Relaxed structures from a DFT study of As on N's site next to a vacancy of N in GaN (P63mc)

They can include metastable forms and reference structures, such as a clean host or a free molecule. Learned potentials proposed many of the starting structures, and made any amorphous part.

A periodic cell (AsGa150N148, charge -1), relaxed in DD-r2SCAN (18.4% exact exchange):
299
Lattice="15.8551 0 0 -7.9275 13.7309 0 0 0 15.4707" pbc="T T T"
Ga -0.001 1.793 0.006
Ga 3.174 1.806 0.003
Ga 12.679 1.806 0.003
Ga -1.615 4.477 0.034
Ga 1.613 4.477 0.034
Ga 4.754 4.567 0
Ga 11.1 4.567 0
Ga -3.165 7.306 0.002
Ga 3.163 7.306 0.002
Ga -1.765 10.156 0.032
Ga 1.763 10.156 0.032
Ga -0.001 7.022 0.126
N 3.169 1.817 1.95
N 6.339 1.83 1.939
N 9.514 1.83 1.939
N 12.684 1.817 1.95
N 4.754 4.569 1.949
N 7.927 4.574 1.945
N 11.1 4.569 1.949
N 6.343 7.316 1.941
N 9.511 7.316 1.941
N -4.77 10.064 1.939
N 4.768 10.064 1.939
N 7.927 10.062 1.943
N -6.346 12.805 1.942
N -3.181 12.818 1.935
N -0.001 12.815 1.927
N 3.179 12.818 1.935
N 6.344 12.805 1.942
N -0.001 1.809 1.954
N -1.589 4.535 1.98
N 1.588 4.535 1.98
N -3.176 7.316 1.956
N -0.001 7.263 2.033
N 3.174 7.316 1.956
N -1.616 10.08 1.963
N 1.614 10.08 1.963
Ga -0.001 9.142 2.529
Ga 1.586 0.902 2.583
Ga 4.757 0.914 2.576
Ga 7.927 0.918 2.564
Ga 11.097 0.914 2.576
Ga 14.268 0.902 2.583
Ga -0.001 3.635 2.606
Ga 3.179 3.643 2.597
Ga 12.674 3.643 2.597
Ga 6.342 3.66 2.578
Ga 9.512 3.66 2.578
Ga -1.611 6.373 2.605
Ga 1.609 6.373 2.605
Ga 4.759 6.401 2.579
Ga 7.927 6.404 2.578
Ga 11.094 6.401 2.579
Ga -3.191 9.141 2.583
Ga 3.19 9.141 2.583
Ga 6.346 9.144 2.578
Ga 9.508 9.144 2.578
Ga -4.76 11.893 2.571
Ga -1.59 11.915 2.571
Ga 1.589 11.915 2.571
Ga 4.759 11.893 2.571
Ga 7.927 11.89 2.577
N 1.585 0.912 4.528
N 4.755 0.923 4.519
N 7.927 0.929 4.508
N 11.099 0.923 4.519
N 14.268 0.912 4.528
N -0.001 3.655 4.547
N 3.174 3.66 4.539
N 6.341 3.667 4.524
N 9.512 3.667 4.524
N 12.68 3.66 4.539
N -1.597 6.397 4.539
N 1.595 6.397 4.539
N 4.76 6.405 4.525
N 7.927 6.409 4.526
N 11.094 6.405 4.525
N -3.185 9.148 4.518
N 3.184 9.148 4.518
N 6.345 9.149 4.522
N 9.509 9.149 4.522
N -0.001 9.162 4.487
N -4.76 11.9 4.515
N -1.59 11.92 4.505
N 1.588 11.92 4.505
N 4.759 11.9 4.515
N 7.927 11.896 4.522
Ga -0.001 7.325 5.129
Ga -1.596 10.08 5.108
Ga 1.594 10.08 5.108
Ga -3.18 12.824 5.144
Ga -0.001 12.83 5.133
Ga 3.178 12.824 5.144
Ga -0.001 1.825 5.168
Ga 3.169 1.831 5.164
Ga 6.341 1.837 5.153
Ga 9.513 1.837 5.153
Ga 12.685 1.831 5.164
Ga -1.587 4.574 5.177
Ga 1.585 4.574 5.177
Ga 4.757 4.58 5.167
Ga 7.927 4.58 5.16
Ga 11.096 4.58 5.167
Ga -3.175 7.319 5.162
Ga 3.174 7.319 5.162
Ga 6.34 7.321 5.164
Ga 9.513 7.321 5.164
Ga -4.764 10.07 5.152
Ga 4.762 10.07 5.152
Ga 7.927 10.066 5.158
Ga -6.344 12.813 5.157
Ga 6.342 12.813 5.157
N -1.617 10.103 7.038
N 1.615 10.103 7.038
N -0.001 1.833 7.108
N 3.163 1.843 7.105
N 6.338 1.844 7.096
N 9.515 1.844 7.096
N 12.691 1.843 7.105
N -1.581 4.592 7.116
N 1.579 4.592 7.116
N 4.753 4.588 7.11
N 7.927 4.585 7.105
N 11.101 4.588 7.11
N -3.166 7.324 7.1
N -0.001 7.349 7.067
N 3.164 7.324 7.1
N 6.337 7.323 7.109
N 9.517 7.323 7.109
N -4.767 10.076 7.091
N 4.766 10.076 7.091
N 7.927 10.069 7.101
N -6.346 12.818 7.1
N -3.188 12.838 7.081
N -0.001 12.842 7.067
N 3.187 12.838 7.081
N 6.344 12.818 7.1
Ga -0.001 9.209 7.619
Ga 1.584 0.918 7.739
Ga 4.75 0.931 7.732
Ga 7.927 0.933 7.728
Ga 11.103 0.931 7.732
Ga 14.27 0.918 7.739
Ga -0.001 3.667 7.748
Ga 3.163 3.675 7.745
Ga 6.338 3.674 7.74
Ga 9.516 3.674 7.74
Ga 12.691 3.675 7.745
Ga -1.565 6.432 7.748
Ga 1.563 6.432 7.748
Ga 7.927 6.415 7.745
Ga -3.176 9.157 7.705
Ga 3.174 9.157 7.705
Ga 6.341 9.156 7.738
Ga 9.513 9.156 7.738
Ga -4.758 11.905 7.729
Ga -1.592 11.931 7.686
Ga 1.59 11.931 7.686
Ga 4.756 11.905 7.729
Ga 7.927 11.9 7.735
Ga 4.743 6.418 7.755
Ga 11.111 6.418 7.755
N -0.001 9.322 9.496
N -3.182 9.151 9.639
N 3.18 9.151 9.639
N -1.6 11.98 9.617
N 1.599 11.98 9.617
N 1.584 0.913 9.68
N 4.746 0.944 9.673
N 7.927 0.948 9.67
N 11.107 0.944 9.673
N 14.269 0.913 9.68
N -0.001 3.657 9.683
N 3.157 3.68 9.683
N 6.335 3.681 9.683
N 9.518 3.681 9.683
N 12.696 3.68 9.683
N -1.536 6.442 9.693
N 1.534 6.442 9.693
N 4.726 6.424 9.701
N 7.927 6.419 9.69
N 11.127 6.424 9.701
N 6.34 9.154 9.679
N 9.513 9.154 9.679
N -4.756 11.902 9.672
N 4.754 11.902 9.672
N 7.927 11.897 9.677
Ga -1.621 10.143 10.186
Ga 1.62 10.143 10.186
Ga -0.001 1.829 10.318
Ga 3.159 1.848 10.315
Ga 6.336 1.849 10.311
Ga 9.517 1.849 10.311
Ga 12.694 1.848 10.315
Ga -1.567 4.601 10.329
Ga 1.566 4.601 10.329
Ga 4.742 4.589 10.322
Ga 7.927 4.587 10.317
Ga 11.112 4.589 10.322
Ga -3.115 7.331 10.347
Ga 3.114 7.331 10.347
Ga 6.326 7.324 10.322
Ga 9.528 7.325 10.322
Ga -0.001 7.513 10.34
Ga -4.75 10.066 10.307
Ga 4.748 10.066 10.307
Ga 7.927 10.064 10.312
Ga -6.342 12.811 10.312
Ga -3.182 12.843 10.302
Ga -0.001 12.841 10.285
Ga 3.18 12.843 10.302
Ga 6.34 12.811 10.312
N -1.645 10.143 12.109
N 1.644 10.143 12.109
N -4.745 10.044 12.249
N 4.743 10.044 12.249
N -3.179 12.826 12.244
N -0.001 12.832 12.236
N 3.177 12.826 12.244
N -0.001 1.777 12.259
N 3.171 1.809 12.255
N 6.339 1.841 12.255
N 9.514 1.841 12.255
N 12.682 1.809 12.255
N -1.592 4.491 12.257
N 1.591 4.491 12.257
N 4.745 4.576 12.265
N 7.927 4.58 12.259
N 11.108 4.576 12.265
N -3.021 7.285 12.298
N 3.019 7.285 12.298
N 6.308 7.307 12.266
N 9.545 7.307 12.266
Ga -0.001 9.049 12.256
N 7.927 10.049 12.254
N -6.34 12.789 12.254
N 6.338 12.789 12.254
Ga 1.592 0.889 12.889
Ga 4.758 0.914 12.883
Ga 7.927 0.924 12.881
Ga 11.096 0.914 12.883
Ga 14.262 0.889 12.889
Ga -0.001 3.605 12.893
Ga 3.172 3.639 12.894
Ga 12.682 3.639 12.894
Ga 6.337 3.673 12.892
Ga 9.517 3.673 12.892
Ga 4.675 6.409 12.896
Ga 7.927 6.409 12.889
Ga 11.179 6.409 12.896
Ga -3.118 9.14 12.866
Ga 3.116 9.14 12.866
Ga 6.331 9.141 12.885
Ga 9.523 9.141 12.885
Ga -4.745 11.879 12.878
Ga -1.585 11.899 12.859
Ga 1.583 11.899 12.859
Ga 4.744 11.879 12.878
Ga 7.927 11.88 12.886
Ga -1.317 6.302 12.977
Ga 1.315 6.302 12.977
As -0.001 9.044 14.583
N 1.588 0.893 14.837
N 4.756 0.924 14.829
N 7.927 0.916 14.828
N 11.098 0.924 14.829
N 14.265 0.893 14.837
N 3.195 3.614 14.84
N 12.658 3.614 14.84
N 6.344 3.66 14.837
N 9.51 3.66 14.837
N 4.755 6.396 14.84
N 7.927 6.4 14.834
N 11.099 6.396 14.84
N -3.254 9.143 14.824
N 3.252 9.143 14.824
N 6.364 9.139 14.829
N 9.489 9.139 14.829
N -4.765 11.893 14.829
N 4.764 11.893 14.829
N 7.927 11.885 14.833
N -1.625 11.953 14.816
N 1.623 11.953 14.816
N -0.001 3.611 14.852
N -1.644 6.277 14.929
N 1.643 6.277 14.929
Ga -0.001 12.808 15.448
Ga 6.342 1.83 15.462
Ga 9.511 1.83 15.462
Ga 7.927 4.573 15.468
Ga 6.339 7.31 15.461
Ga 9.515 7.31 15.461
Ga -4.804 10.06 15.46
Ga 4.802 10.06 15.46
Ga 7.927 10.057 15.467
Ga -6.347 12.8 15.466
Ga -3.197 12.842 15.458
Ga 3.195 12.842 15.458
Ga 6.345 12.8 15.466

A periodic cell (AsGa150N148, charge +1), relaxed in r2SCAN:
299
Lattice="15.919 0 0 -7.9595 13.7863 0 0 0 15.5531" pbc="T T T"
Ga -0.028 1.785 0.006
Ga 3.202 1.753 0.012
Ga 6.374 1.813 0.006
Ga 9.55 1.845 0.003
Ga 12.73 1.842 -0.001
Ga -1.591 4.597 0.004
Ga 7.957 4.604 0.012
Ga 11.136 4.597 0.001
Ga -3.236 7.356 0.002
Ga 6.319 7.367 0.015
Ga 9.521 7.359 0.006
Ga -4.782 10.108 0.002
Ga 1.607 10.091 0.005
Ga 7.971 10.115 0.007
Ga -1.62 10.151 0.003
Ga 4.817 10.187 0.005
Ga -6.368 12.85 0.003
Ga -3.183 12.854 0.004
Ga 0.006 12.861 -0.001
Ga 3.182 12.879 -0.001
Ga 6.372 12.875 0.003
Ga 1.58 4.329 0.106
Ga 4.762 4.464 0.067
Ga -0.182 7.481 0.094
Ga 3.618 7.466 0.086
N -0.003 1.825 1.959
N 3.191 1.822 1.962
N 6.368 1.836 1.954
N 9.55 1.84 1.954
N 12.735 1.838 1.952
N 1.592 4.537 2.029
N -1.59 4.595 1.959
N 4.775 4.595 1.975
N 7.959 4.596 1.959
N 11.14 4.597 1.953
N -3.194 7.352 1.955
N -0.034 7.374 2.021
N 3.259 7.374 2.013
N 6.378 7.353 1.972
N 9.547 7.354 1.954
N -4.777 10.108 1.954
N -1.596 10.117 1.957
N 1.6 10.104 1.958
N 4.79 10.127 1.957
N 7.964 10.111 1.956
N -6.366 12.862 1.954
N -3.184 12.863 1.956
N 0.001 12.866 1.951
N 3.186 12.871 1.951
N 6.372 12.869 1.955
Ga 1.606 6.434 2.549
Ga 1.588 0.908 2.6
Ga 4.782 0.906 2.605
Ga 7.965 0.914 2.596
Ga 11.143 0.921 2.594
Ga 14.321 0.915 2.599
Ga 3.187 3.644 2.643
Ga -0.024 3.654 2.629
Ga 6.388 3.664 2.609
Ga 9.556 3.674 2.597
Ga 12.731 3.675 2.591
Ga -1.614 6.427 2.621
Ga 7.97 6.433 2.604
Ga 11.137 6.433 2.596
Ga -3.186 9.192 2.595
Ga -0.003 9.215 2.622
Ga 3.2 9.217 2.618
Ga 6.375 9.202 2.602
Ga 9.553 9.192 2.598
Ga -4.775 11.944 2.597
Ga 7.96 11.949 2.597
Ga -1.591 11.951 2.599
Ga 1.596 11.951 2.588
Ga 4.779 11.962 2.6
Ga 4.81 6.431 2.658
N 1.592 0.915 4.549
N 7.961 0.919 4.546
N 11.142 0.921 4.545
N 14.324 0.918 4.548
N 9.551 3.676 4.548
N 12.729 3.674 4.543
N 1.6 6.434 4.521
N 11.14 6.432 4.546
N -3.185 9.191 4.546
N 9.552 9.19 4.548
N -4.775 11.947 4.548
N 7.96 11.948 4.548
N -1.591 11.951 4.548
N 1.594 11.954 4.54
N 4.777 11.954 4.548
N 4.78 0.915 4.552
N -0.009 3.669 4.569
N 3.196 3.666 4.575
N 6.373 3.671 4.552
N -1.601 6.429 4.563
N 4.791 6.423 4.587
N 7.963 6.431 4.553
N 0 9.202 4.563
N 3.189 9.2 4.562
N 6.371 9.191 4.55
Ga -0.002 1.828 5.192
Ga 3.185 1.822 5.195
Ga 6.372 1.831 5.192
Ga 9.552 1.838 5.187
Ga 12.732 1.838 5.187
Ga -1.604 4.59 5.191
Ga 1.59 4.597 5.174
Ga 4.787 4.584 5.205
Ga 7.965 4.594 5.192
Ga 11.142 4.595 5.187
Ga -3.191 7.356 5.188
Ga 0.002 7.352 5.168
Ga 3.183 7.354 5.179
Ga 6.382 7.358 5.199
Ga 9.555 7.354 5.19
Ga -4.775 10.11 5.187
Ga -1.598 10.114 5.189
Ga 1.593 10.122 5.186
Ga 4.784 10.119 5.187
Ga 7.964 10.113 5.188
Ga -6.367 12.863 5.188
Ga -3.183 12.862 5.19
Ga 0.002 12.867 5.186
Ga 3.183 12.871 5.186
Ga 6.369 12.869 5.189
N 0 1.829 7.138
N 3.184 1.827 7.141
N 6.369 1.836 7.143
N 9.55 1.839 7.14
N 12.733 1.839 7.139
N -1.602 4.591 7.134
N 1.591 4.592 7.13
N 4.784 4.589 7.147
N 7.96 4.595 7.144
N 11.141 4.596 7.14
N -3.193 7.356 7.136
N -0.003 7.354 7.126
N 3.186 7.355 7.136
N 6.377 7.358 7.146
N 9.552 7.354 7.141
N -4.777 10.11 7.139
N -1.599 10.114 7.136
N 1.591 10.121 7.13
N 4.784 10.118 7.135
N 7.963 10.112 7.139
N -6.367 12.865 7.139
N -3.184 12.866 7.141
N 0 12.869 7.139
N 3.183 12.87 7.138
N 6.369 12.868 7.139
Ga 3.185 9.209 7.748
Ga 1.59 0.913 7.778
Ga 4.778 0.914 7.78
Ga 7.962 0.917 7.78
Ga 11.143 0.921 7.778
Ga 14.323 0.918 7.777
Ga -0.011 3.669 7.754
Ga 3.187 3.666 7.755
Ga 6.375 3.67 7.782
Ga 9.553 3.675 7.78
Ga 12.73 3.675 7.78
Ga -1.603 6.431 7.754
Ga 1.586 6.433 7.752
Ga 4.785 6.431 7.754
Ga 7.967 6.433 7.778
Ga 11.142 6.433 7.779
Ga -3.186 9.192 7.777
Ga -0.002 9.201 7.753
Ga 6.372 9.2 7.773
Ga 9.553 9.192 7.778
Ga -4.776 11.946 7.778
Ga -1.592 11.949 7.778
Ga 7.96 11.95 7.777
Ga 1.592 11.954 7.779
Ga 4.776 11.956 7.776
N 1.59 0.917 9.73
N 4.778 0.916 9.733
N 7.959 0.92 9.734
N 11.141 0.922 9.731
N 14.322 0.919 9.729
N -0.02 3.664 9.701
N 3.196 3.661 9.705
N 6.37 3.674 9.74
N 9.549 3.678 9.734
N 12.73 3.677 9.733
N -1.613 6.426 9.702
N 1.585 6.432 9.714
N 4.792 6.428 9.714
N 7.963 6.432 9.733
N 11.137 6.433 9.732
N -3.186 9.191 9.729
N -0.002 9.211 9.701
N 3.185 9.221 9.695
N 6.369 9.199 9.728
N 9.55 9.191 9.732
N -4.777 11.947 9.73
N 7.959 11.95 9.729
N -1.592 11.952 9.73
N 1.591 11.953 9.732
N 4.775 11.956 9.727
Ga 1.585 4.556 10.29
Ga 4.772 4.584 10.335
Ga -0.038 7.373 10.294
Ga 3.196 7.383 10.257
Ga 6.383 7.365 10.335
Ga -0.005 1.833 10.362
Ga 3.184 1.826 10.364
Ga 6.368 1.831 10.371
Ga 9.551 1.839 10.37
Ga 12.732 1.839 10.369
Ga -1.595 4.596 10.36
Ga 7.963 4.595 10.371
Ga 11.142 4.596 10.371
Ga -3.191 7.353 10.365
Ga 9.553 7.356 10.371
Ga -4.776 10.11 10.368
Ga -1.596 10.114 10.363
Ga 1.588 10.115 10.361
Ga 4.777 10.123 10.36
Ga 7.964 10.116 10.367
Ga -6.368 12.865 10.368
Ga -3.185 12.863 10.367
Ga -0.001 12.868 10.37
Ga 3.182 12.872 10.368
Ga 6.368 12.87 10.365
N 1.588 4.539 12.224
N -0.047 7.379 12.23
N 3.212 7.398 12.205
N -0.002 1.831 12.316
N 3.186 1.831 12.319
N 6.364 1.843 12.328
N 9.547 1.843 12.323
N 12.733 1.842 12.323
N -1.588 4.6 12.321
N 4.763 4.601 12.336
N 7.951 4.6 12.328
N 11.139 4.597 12.325
N -3.194 7.353 12.32
N 6.372 7.367 12.32
N 9.539 7.353 12.326
N -4.779 10.109 12.322
N -1.596 10.113 12.316
N 1.594 10.104 12.322
N 4.781 10.123 12.312
N 7.96 10.112 12.321
N -6.367 12.864 12.321
N -3.186 12.865 12.319
N 0 12.868 12.324
N 3.18 12.872 12.321
N 6.37 12.87 12.316
Ga 1.577 6.427 12.632
Ga 4.763 6.457 12.747
Ga 1.588 0.912 12.955
Ga 4.776 0.91 12.957
Ga 7.961 0.918 12.959
Ga 11.141 0.924 12.96
Ga 14.323 0.919 12.955
Ga -0.002 3.668 12.95
Ga 3.159 3.663 12.95
Ga 6.37 3.675 12.959
Ga 9.551 3.677 12.962
Ga 12.735 3.68 12.962
Ga -1.596 6.441 12.952
Ga 7.958 6.433 12.966
Ga 11.135 6.435 12.959
Ga -3.186 9.192 12.958
Ga -0.007 9.19 12.953
Ga 3.195 9.207 12.956
Ga 6.368 9.217 12.962
Ga 9.551 9.193 12.961
Ga -4.776 11.945 12.959
Ga -1.593 11.949 12.956
Ga 1.592 11.947 12.963
Ga 4.777 11.963 12.953
Ga 7.959 11.952 12.959
N 1.588 0.901 14.914
N 4.795 0.894 14.911
N 7.964 0.921 14.913
N 11.136 0.929 14.913
N 14.308 0.907 14.907
N -0.036 3.602 14.91
N 3.218 3.584 14.913
N 6.359 3.686 14.917
N 9.537 3.684 14.916
N 12.731 3.683 14.916
N -1.647 6.443 14.914
N 7.902 6.441 14.92
N 11.101 6.434 14.913
As 1.722 6.451 14.895
N -3.193 9.195 14.915
N 6.375 9.207 14.915
N 9.547 9.189 14.914
N -0.037 9.259 14.91
N 3.264 9.251 14.912
N -4.776 11.943 14.914
N 1.6 11.94 14.917
N 7.957 11.946 14.913
N -1.595 11.969 14.908
N 4.785 11.991 14.904

A periodic cell (AsGa150N148, charge -1), relaxed in r2SCAN:
299
Lattice="15.919 0 0 -7.9595 13.7863 0 0 0 15.5531" pbc="T T T"
Ga -0.001 1.801 0.006
Ga 3.186 1.814 0.004
Ga 12.73 1.814 0.004
Ga -1.621 4.496 0.035
Ga 1.618 4.496 0.035
Ga 4.772 4.586 0.001
Ga 11.144 4.586 0.001
Ga -3.178 7.335 0.004
Ga 3.175 7.335 0.003
Ga -1.772 10.196 0.032
Ga 1.769 10.196 0.032
Ga -0.001 7.055 0.128
N 6.364 1.837 1.948
N 9.552 1.837 1.948
N 6.367 7.345 1.95
N -4.789 10.105 1.949
N 4.786 10.105 1.948
N -3.194 12.87 1.945
N -0.001 12.867 1.936
N 3.191 12.87 1.945
N -0.001 1.816 1.963
N 3.181 1.825 1.959
N 12.735 1.825 1.959
N -1.596 4.554 1.989
N 1.593 4.554 1.989
N 4.772 4.587 1.958
N 7.958 4.592 1.954
N 11.144 4.587 1.958
N -3.189 7.346 1.966
N -0.002 7.293 2.044
N 3.186 7.346 1.966
N 9.549 7.345 1.95
N -1.623 10.121 1.972
N 1.62 10.121 1.972
N 7.958 10.103 1.953
N -6.372 12.857 1.951
N 6.369 12.857 1.951
Ga -0.002 9.179 2.544
Ga 1.591 0.906 2.598
Ga 4.775 0.917 2.591
Ga 7.958 0.921 2.578
Ga 11.141 0.917 2.591
Ga 14.325 0.906 2.598
Ga -0.002 3.65 2.621
Ga 3.191 3.658 2.612
Ga 6.366 3.675 2.592
Ga 9.55 3.675 2.592
Ga 12.725 3.658 2.612
Ga -1.618 6.399 2.621
Ga 1.615 6.399 2.621
Ga 4.778 6.427 2.594
Ga 7.958 6.43 2.593
Ga 11.138 6.427 2.594
Ga -3.205 9.178 2.598
Ga 3.202 9.178 2.598
Ga 6.371 9.181 2.592
Ga 9.545 9.181 2.592
Ga -4.78 11.941 2.586
Ga 4.777 11.941 2.586
Ga 7.958 11.939 2.592
Ga -1.597 11.963 2.585
Ga 1.594 11.963 2.585
N 4.773 0.927 4.542
N 7.958 0.933 4.531
N 11.143 0.927 4.542
N 6.366 3.681 4.547
N 9.55 3.681 4.547
N 4.778 6.431 4.548
N 7.958 6.435 4.548
N 11.138 6.431 4.549
N -3.199 9.185 4.542
N -0.002 9.199 4.51
N 3.196 9.185 4.542
N 6.37 9.186 4.545
N 9.546 9.186 4.545
N -4.78 11.948 4.538
N 4.777 11.948 4.538
N 7.958 11.944 4.545
N -1.597 11.968 4.529
N 1.594 11.968 4.529
N 1.591 0.916 4.55
N 14.325 0.916 4.55
N -0.002 3.67 4.57
N 3.186 3.675 4.562
N 12.73 3.675 4.562
N -1.604 6.423 4.563
N 1.601 6.423 4.563
Ga -1.603 10.121 5.138
Ga 1.6 10.121 5.138
Ga -0.001 1.832 5.197
Ga 3.181 1.839 5.192
Ga 6.366 1.844 5.181
Ga 9.55 1.844 5.181
Ga 12.735 1.839 5.192
Ga -1.594 4.593 5.206
Ga 1.591 4.593 5.206
Ga 4.776 4.598 5.195
Ga 7.958 4.598 5.188
Ga 11.14 4.598 5.195
Ga -3.189 7.348 5.191
Ga 3.186 7.348 5.191
Ga -0.001 7.355 5.158
Ga 6.365 7.35 5.192
Ga 9.551 7.35 5.192
Ga -4.783 10.111 5.18
Ga 4.78 10.111 5.18
Ga 7.958 10.106 5.186
Ga -6.37 12.865 5.185
Ga -3.193 12.876 5.173
Ga -0.001 12.882 5.162
Ga 3.19 12.876 5.173
Ga 6.367 12.865 5.185
N -0.001 1.841 7.145
N 3.175 1.851 7.141
N 6.363 1.852 7.133
N 9.553 1.852 7.133
N 12.741 1.851 7.141
N 4.771 4.606 7.147
N 7.958 4.603 7.142
N 11.145 4.606 7.147
N -3.179 7.353 7.137
N -0.001 7.379 7.105
N 3.176 7.353 7.137
N 6.362 7.353 7.146
N 9.554 7.353 7.146
N -4.787 10.117 7.128
N -1.624 10.144 7.075
N 1.621 10.144 7.075
N 4.784 10.117 7.128
N 7.958 10.11 7.137
N -6.372 12.87 7.136
N -3.202 12.89 7.118
N -0.001 12.893 7.105
N 3.199 12.89 7.118
N 6.369 12.87 7.136
N -1.588 4.611 7.154
N 1.585 4.611 7.154
Ga -3.19 9.194 7.747
Ga -0.001 9.247 7.663
Ga 3.187 9.194 7.747
Ga -1.599 11.979 7.729
Ga 1.596 11.979 7.729
Ga 1.589 0.922 7.781
Ga 4.769 0.935 7.774
Ga 7.958 0.936 7.77
Ga 11.147 0.935 7.774
Ga 14.327 0.922 7.781
Ga -0.001 3.681 7.79
Ga 3.175 3.69 7.787
Ga 6.363 3.688 7.782
Ga 9.553 3.688 7.782
Ga 12.741 3.69 7.787
Ga 4.761 6.443 7.796
Ga 7.958 6.44 7.787
Ga 11.155 6.443 7.796
Ga -1.572 6.458 7.791
Ga 1.569 6.458 7.791
Ga 6.366 9.193 7.78
Ga 9.55 9.193 7.78
Ga 7.958 11.948 7.777
Ga -4.778 11.953 7.771
Ga 4.775 11.953 7.771
N -0.001 9.357 9.549
N 1.59 0.917 9.731
N 4.765 0.948 9.723
N 11.151 0.948 9.723
N 14.326 0.917 9.731
N 7.958 0.951 9.721
N -0.001 3.672 9.734
N 3.169 3.695 9.733
N 6.36 3.696 9.733
N 9.556 3.696 9.733
N 12.747 3.695 9.734
N 7.958 6.445 9.74
N -1.543 6.468 9.745
N 1.54 6.468 9.744
N -3.196 9.188 9.69
N 3.193 9.188 9.69
N 6.365 9.191 9.729
N 9.551 9.191 9.729
N 7.958 11.945 9.728
N -4.776 11.951 9.722
N -1.607 12.027 9.668
N 1.605 12.027 9.668
N 4.773 11.951 9.722
N 4.746 6.449 9.751
N 11.17 6.449 9.751
Ga -1.629 10.184 10.243
Ga 1.626 10.184 10.242
Ga -0.001 12.893 10.342
Ga -0.001 1.837 10.374
Ga 3.172 1.855 10.37
Ga 6.361 1.856 10.366
Ga 9.555 1.856 10.366
Ga 12.745 1.855 10.37
Ga -1.574 4.62 10.384
Ga 1.571 4.62 10.384
Ga 4.761 4.608 10.378
Ga 7.958 4.605 10.372
Ga 11.156 4.608 10.378
Ga -3.13 7.361 10.403
Ga 3.127 7.361 10.403
Ga 6.351 7.354 10.378
Ga 9.565 7.354 10.378
Ga -0.001 7.542 10.4
Ga -4.77 10.107 10.362
Ga 4.767 10.107 10.362
Ga 7.958 10.105 10.368
Ga -6.368 12.863 10.367
Ga -3.195 12.895 10.357
Ga 3.192 12.895 10.357
Ga 6.365 12.863 10.367
N -1.653 10.181 12.175
N 1.649 10.181 12.175
N -0.001 1.785 12.323
N 3.183 1.817 12.319
N 6.364 1.848 12.319
N 9.552 1.848 12.319
N 12.733 1.817 12.319
N -1.598 4.511 12.321
N 1.595 4.511 12.32
N 4.764 4.594 12.329
N 7.958 4.598 12.323
N 11.152 4.594 12.329
N 6.333 7.336 12.33
N 9.583 7.336 12.33
Ga -0.002 9.077 12.325
N -4.766 10.085 12.313
N 4.763 10.085 12.313
N 7.958 10.09 12.318
N -6.366 12.841 12.318
N 6.363 12.841 12.318
N -3.192 12.877 12.308
N -0.001 12.882 12.3
N 3.189 12.877 12.308
N -3.036 7.314 12.362
N 3.033 7.314 12.362
Ga -3.133 9.177 12.936
Ga 3.13 9.177 12.936
Ga -4.765 11.928 12.948
Ga -1.592 11.946 12.928
Ga 1.589 11.945 12.928
Ga 4.762 11.928 12.948
Ga 1.597 0.892 12.958
Ga 4.776 0.917 12.953
Ga 7.958 0.927 12.951
Ga 11.14 0.917 12.953
Ga 14.319 0.892 12.958
Ga -0.001 3.619 12.962
Ga 3.183 3.654 12.963
Ga 6.362 3.687 12.962
Ga 9.555 3.687 12.962
Ga 12.733 3.654 12.963
Ga -1.322 6.331 13.045
Ga 1.319 6.331 13.045
Ga 4.694 6.435 12.965
Ga 7.958 6.435 12.959
Ga 11.222 6.435 12.966
Ga 6.356 9.178 12.954
Ga 9.56 9.178 12.954
Ga 7.958 11.928 12.955
As -0.001 9.082 14.66
N 1.594 0.897 14.915
N 4.774 0.928 14.906
N 7.958 0.92 14.906
N 11.142 0.928 14.906
N 14.322 0.898 14.915
N -0.001 3.627 14.929
N 3.207 3.629 14.918
N 12.709 3.629 14.918
N 6.369 3.675 14.915
N 9.547 3.675 14.915
N 4.773 6.422 14.918
N 7.958 6.425 14.912
N 11.143 6.422 14.918
N -3.268 9.179 14.902
N 3.265 9.179 14.902
N 6.389 9.175 14.907
N 9.526 9.175 14.907
N -4.785 11.941 14.907
N 4.782 11.941 14.907
N 7.958 11.934 14.911
N -1.632 12.002 14.894
N 1.629 12.002 14.894
N -1.651 6.304 15.007
N 1.648 6.304 15.007
Ga 6.367 1.837 15.545
Ga 9.549 1.837 15.545
Ga 6.364 7.339 15.544
Ga 9.552 7.34 15.544
Ga -4.824 10.1 15.544
Ga 4.821 10.1 15.544
Ga -6.373 12.852 15.549
Ga -3.21 12.894 15.542
Ga -0.001 12.86 15.531
Ga 3.207 12.894 15.542
Ga 6.37 12.852 15.549
Ga 7.958 4.592 15.551
Ga 7.958 10.097 15.55
